Relaxed crystal structures

CaYPd8B2 (P6/mmm), relaxed in r2SCAN:
{"group": "P6/mmm", "cell": {"a": 5.41, "c": 7.517}, "sites": [["Ca", "1a", 0, 0, 0], ["Y", "1b", 0, 0, 0.5], ["Pd", "2d", "1/3", "2/3", 0.5], ["Pd", "6i", 0.5, 0, 0.1959], ["B", "2c", "1/3", "2/3", 0]]}

Ca2Pd2Ga (C2/c), relaxed in r2SCAN:
{"group": "C2/c", "cell": {"a": 9.877, "b": 5.682, "c": 7.802, "beta": 103.09}, "sites": [["Ca", "8f", 0.1499, 0.1359, 0.1497], ["Pd", "8f", 0.1278, 0.3679, 0.5026], ["Ga", "4e", 0, 0.6337, 0.25]]}

Ca3Pd4Ge4 (Immm), relaxed in r2SCAN:
{"group": "Immm", "cell": {"a": 4.245, "b": 4.28, "c": 24.65}, "sites": [["Ca", "2a", 0, 0, 0], ["Ca", "4j", 0.5, 0, 0.3551], ["Pd", "4i", 0, 0, 0.2492], ["Pd", "4j", 0.5, 0, 0.0978], ["Ge", "4i", 0, 0, 0.4512], ["Ge", "4j", 0.5, 0, 0.1967]]}

Ca3Pd4Ge4 (Immm), relaxed in r2SCAN:
{"group": "Immm", "cell": {"a": 13.857, "b": 7.113, "c": 4.24}, "sites": [["Ca", "2d", 0.5, 0, 0.5], ["Ca", "4e", 0.1256, 0, 0], ["Pd", "8n", 0.3246, 0.1976, 0], ["Ge", "4f", 0.2215, 0.5, 0], ["Ge", "4h", 0, 0.1776, 0.5]]}

Ca3Pd4Ge4 (Immm), relaxed in PBEsol:
{"group": "Immm", "cell": {"a": 13.722, "b": 7.084, "c": 4.19}, "sites": [["Ca", "2d", 0.5, 0, 0.5], ["Ca", "4e", 0.1255, 0, 0], ["Pd", "8n", 0.3247, 0.1972, 0], ["Ge", "4f", 0.2216, 0.5, 0], ["Ge", "4h", 0, 0.1788, 0.5]]}

Ca2Pd2Sb (C2/c), relaxed in r2SCAN:
{"group": "C2/c", "cell": {"a": 9.951, "b": 5.66, "c": 8.228, "beta": 103.85}, "sites": [["Ca", "8f", 0.1506, 0.1478, 0.1516], ["Pd", "8f", 0.1309, 0.3744, 0.4918], ["Sb", "4e", 0, 0.6754, 0.25]]}

Ca2Pd2Sb (Fdd2), relaxed in r2SCAN:
{"group": "Fdd2", "cell": {"a": 9.941, "b": 16.749, "c": 5.542}, "sites": [["Ca", "16b", 0.3323, 0.0488, 0.028], ["Pd", "16b", 0.085, 0.1238, 0.2856], ["Sb", "8a", 0, 0, 0.0244]]}

Ca2Pd2Sn (Fdd2), relaxed in r2SCAN:
{"group": "Fdd2", "cell": {"a": 10.144, "b": 16.139, "c": 5.665}, "sites": [["Ca", "16b", 0.3314, 0.0483, 0.028], ["Pd", "16b", 0.0823, 0.1248, 0.2886], ["Sn", "8a", 0, 0, 0.0176]]}

Ca2Pd2Sn (C2/c), relaxed in r2SCAN:
{"group": "C2/c", "cell": {"a": 10.003, "b": 5.688, "c": 8.257, "beta": 103.5}, "sites": [["Ca", "8f", 0.15, 0.1467, 0.1496], ["Pd", "8f", 0.1309, 0.3652, 0.497], ["Sn", "4e", 0, 0.6531, 0.25]]}

LiCa2Pd3 (R-3m), relaxed in r2SCAN:
{"group": "R-3m", "cell": {"a": 5.586, "c": 12.399}, "sites": [["Li", "3a", 0, 0, 0], ["Ca", "6c", 0, 0, 0.374], ["Pd", "9d", 0.5, 0, 0.5]]}

CaPdBi (Pnma), relaxed in r2SCAN:
{"group": "Pnma", "cell": {"a": 7.487, "b": 4.769, "c": 8.126}, "sites": [["Ca", "4c", 0.0069, 0.25, 0.2058], ["Pd", "4c", 0.3097, 0.25, 0.921], ["Bi", "4c", 0.1987, 0.25, 0.5932]]}
